Relaxed crystal structures

La3As2Se (Immm), relaxed in PBEsol:
{"group": "Immm", "cell": {"a": 4.303, "b": 6.077, "c": 12.899}, "sites": [["La", "2a", 0, 0, 0], ["La", "4i", 0, 0, 0.3296], ["As", "4j", 0.5, 0, 0.1658], ["Se", "2d", 0.5, 0, 0.5]]}

Ac4AsSe3 (Pm-3m), relaxed in r2SCAN:
{"group": "Pm-3m", "cell": {"a": 6.347}, "sites": [["Ac", "1b", 0.5, 0.5, 0.5], ["Ac", "3d", 0.5, 0, 0], ["As", "1a", 0, 0, 0], ["Se", "3c", 0, 0.5, 0.5]]}

BaSc6Se9 (P-31m), relaxed in r2SCAN:
{"group": "P-31m", "cell": {"a": 6.697, "c": 10.945}, "sites": [["Ba", "1a", 0, 0, 0], ["Sc", "6k", 0.6668, 0, 0.3472], ["Se", "6k", 0.3355, 0, 0.2147], ["Se", "1b", 0, 0, 0.5], ["Se", "2d", "1/3", "2/3", 0.5]]}

BaSc8As5Se5 (P2/m), relaxed in r2SCAN:
{"group": "P2/m", "cell": {"a": 6.695, "b": 3.916, "c": 17.234, "beta": 97.47}, "sites": [["Ba", "1a", 0, 0, 0], ["Se", "2m", 0.7101, 0, 0.1344], ["Se", "2n", 0.2157, 0.5, 0.1336], ["Sc", "2m", 0.411, 0, 0.2226], ["Sc", "2n", 0.9059, 0.5, 0.2217], ["As", "2m", 0.1056, 0, 0.3162], ["As", "2n", 0.6058, 0.5, 0.3152], ["Sc", "2m", 0.7966, 0, 0.4048], ["Sc", "2n", 0.3068, 0.5, 0.4065], ["As", "1g", 0.5, 0, 0.5], ["Se", "1f", 0, 0.5, 0.5]]}

BaSc8As4Se6 (P2/m), relaxed in r2SCAN:
{"group": "P2/m", "cell": {"a": 6.695, "b": 3.914, "c": 17.246, "beta": 97.58}, "sites": [["Ba", "1a", 0, 0, 0], ["Se", "2m", 0.709, 0, 0.1341], ["Se", "2n", 0.2144, 0.5, 0.1335], ["Sc", "2m", 0.4111, 0, 0.2227], ["Sc", "2n", 0.9033, 0.5, 0.2208], ["As", "2m", 0.1054, 0, 0.3152], ["As", "2n", 0.6048, 0.5, 0.3157], ["Sc", "2m", 0.8016, 0, 0.4033], ["Sc", "2n", 0.2995, 0.5, 0.4026], ["Se", "1g", 0.5, 0, 0.5], ["Se", "1f", 0, 0.5, 0.5]]}

RaSc8As4Se6 (P2/m), relaxed in r2SCAN:
{"group": "P2/m", "cell": {"a": 6.695, "b": 3.922, "c": 17.452, "beta": 97.57}, "sites": [["Ra", "1a", 0, 0, 0], ["Se", "2m", 0.7095, 0, 0.1385], ["Se", "2n", 0.2157, 0.5, 0.1385], ["Sc", "2m", 0.4117, 0, 0.2263], ["Sc", "2n", 0.9038, 0.5, 0.2243], ["As", "2m", 0.1057, 0, 0.3175], ["As", "2n", 0.6055, 0.5, 0.3181], ["Sc", "2m", 0.8019, 0, 0.4046], ["Sc", "2n", 0.2997, 0.5, 0.4039], ["Se", "1g", 0.5, 0, 0.5], ["Se", "1f", 0, 0.5, 0.5]]}

BaSc8As2Se8 (P2/m), relaxed in r2SCAN:
{"group": "P2/m", "cell": {"a": 6.685, "b": 3.911, "c": 17.231, "beta": 97.26}, "sites": [["Ba", "1a", 0, 0, 0], ["Se", "2m", 0.713, 0, 0.1356], ["Se", "2n", 0.2216, 0.5, 0.1321], ["Sc", "2m", 0.4081, 0, 0.2216], ["Sc", "2n", 0.9144, 0.5, 0.2213], ["As", "2m", 0.1084, 0, 0.3146], ["Se", "2n", 0.6079, 0.5, 0.3165], ["Sc", "2m", 0.8123, 0, 0.4059], ["Sc", "2n", 0.2941, 0.5, 0.4038], ["Se", "1g", 0.5, 0, 0.5], ["Se", "1f", 0, 0.5, 0.5]]}

BaSc8As4Se6 (P2/m), relaxed in PBEsol:
{"group": "P2/m", "cell": {"a": 6.608, "b": 3.865, "c": 17.039, "beta": 97.6}, "sites": [["Ba", "1a", 0, 0, 0], ["Se", "2m", 0.7079, 0, 0.1329], ["Se", "2n", 0.2159, 0.5, 0.1326], ["Sc", "2m", 0.4111, 0, 0.2229], ["Sc", "2n", 0.904, 0.5, 0.2205], ["As", "2m", 0.1051, 0, 0.3149], ["As", "2n", 0.6055, 0.5, 0.3156], ["Sc", "2m", 0.802, 0, 0.4042], ["Sc", "2n", 0.3001, 0.5, 0.4034], ["Se", "1g", 0.5, 0, 0.5], ["Se", "1f", 0, 0.5, 0.5]]}

BaSc8As4Se6 (Cmcm), relaxed in r2SCAN:
{"group": "Cmcm", "cell": {"a": 3.93, "b": 12.89, "c": 33.591}, "sites": [["Ba", "4c", 0, 0.2912, 0.25], ["Se", "4a", 0, 0, 0], ["Sc", "8f", 0, 0.3581, 0.0255], ["As", "8f", 0, 0.7259, 0.0487], ["Sc", "8f", 0, 0.0919, 0.0736], ["As", "8f", 0, 0.458, 0.0977], ["Sc", "8f", 0, 0.8236, 0.1195], ["Se", "8f", 0, 0.1845, 0.1486], ["Sc", "8f", 0, 0.5461, 0.1735], ["Se", "8f", 0, 0.9134, 0.1905], ["Se", "4c", 0, 0.5999, 0.25]]}

BaSc8As4Se6 (P21/m), relaxed in r2SCAN:
{"group": "P2_1/m", "cell": {"a": 6.722, "b": 7.757, "c": 17.359, "beta": 97.2}, "sites": [["Ba", "2e", 0.187, 0.25, 0.0036], ["Se", "4f", 0.0472, -0.0027, 0.1348], ["Se", "2e", 0.5543, 0.25, 0.1363], ["Se", "2e", 0.5475, 0.75, 0.137], ["Sc", "4f", 0.4131, -0.0001, 0.2227], ["Sc", "2e", 0.9097, 0.25, 0.2233], ["Sc", "2e", 0.9083, 0.75, 0.2266], ["As", "4f", 0.7742, 0.001, 0.317], ["As", "2e", 0.2736, 0.25, 0.3161], ["As", "2e", 0.2745, 0.75, 0.3165], ["Sc", "4f", 0.1363, 0.0001, 0.4036], ["Sc", "2e", 0.6348, 0.25, 0.4042], ["Sc", "2e", 0.6354, 0.75, 0.4043], ["Se", "2d", 0.5, 0, 0.5], ["Se", "2e", -0.0002, 0.25, 0.5]]}

SrSc8As4Se6 (P2/m), relaxed in r2SCAN:
{"group": "P2/m", "cell": {"a": 6.695, "b": 3.903, "c": 16.831, "beta": 97.69}, "sites": [["Sr", "1a", 0, 0, 0], ["Se", "2m", 0.7074, 0, 0.1249], ["Se", "2n", 0.2109, 0.5, 0.1234], ["Sc", "2m", 0.4098, 0, 0.2153], ["Sc", "2n", 0.9013, 0.5, 0.214], ["As", "2m", 0.1047, 0, 0.3105], ["As", "2n", 0.6033, 0.5, 0.3109], ["Sc", "2m", 0.8013, 0, 0.4009], ["Sc", "2n", 0.2989, 0.5, 0.4002], ["Se", "1g", 0.5, 0, 0.5], ["Se", "1f", 0, 0.5, 0.5]]}

Ac2AsSe (P4/mmm), relaxed in r2SCAN:
{"group": "P4/mmm", "cell": {"a": 4.511, "c": 6.369}, "sites": [["Ac", "1c", 0.5, 0.5, 0], ["Ac", "1b", 0, 0, 0.5], ["As", "1a", 0, 0, 0], ["Se", "1d", 0.5, 0.5, 0.5]]}

Ac2AsSe (R-3m), relaxed in r2SCAN:
{"group": "R-3m", "cell": {"a": 4.514, "c": 22.111}, "sites": [["Ac", "6c", 0, 0, 0.2532], ["As", "3a", 0, 0, 0], ["Se", "3b", 0, 0, 0.5]]}

Ac2AsSe (Fd-3m), relaxed in r2SCAN:
{"group": "Fd-3m", "origin": 2, "cell": {"a": 12.77}, "sites": [["Ac", "32e", 0.2466, 0.2466, 0.2466], ["As", "16c", 0, 0, 0], ["Se", "16d", 0.5, 0.5, 0.5]]}
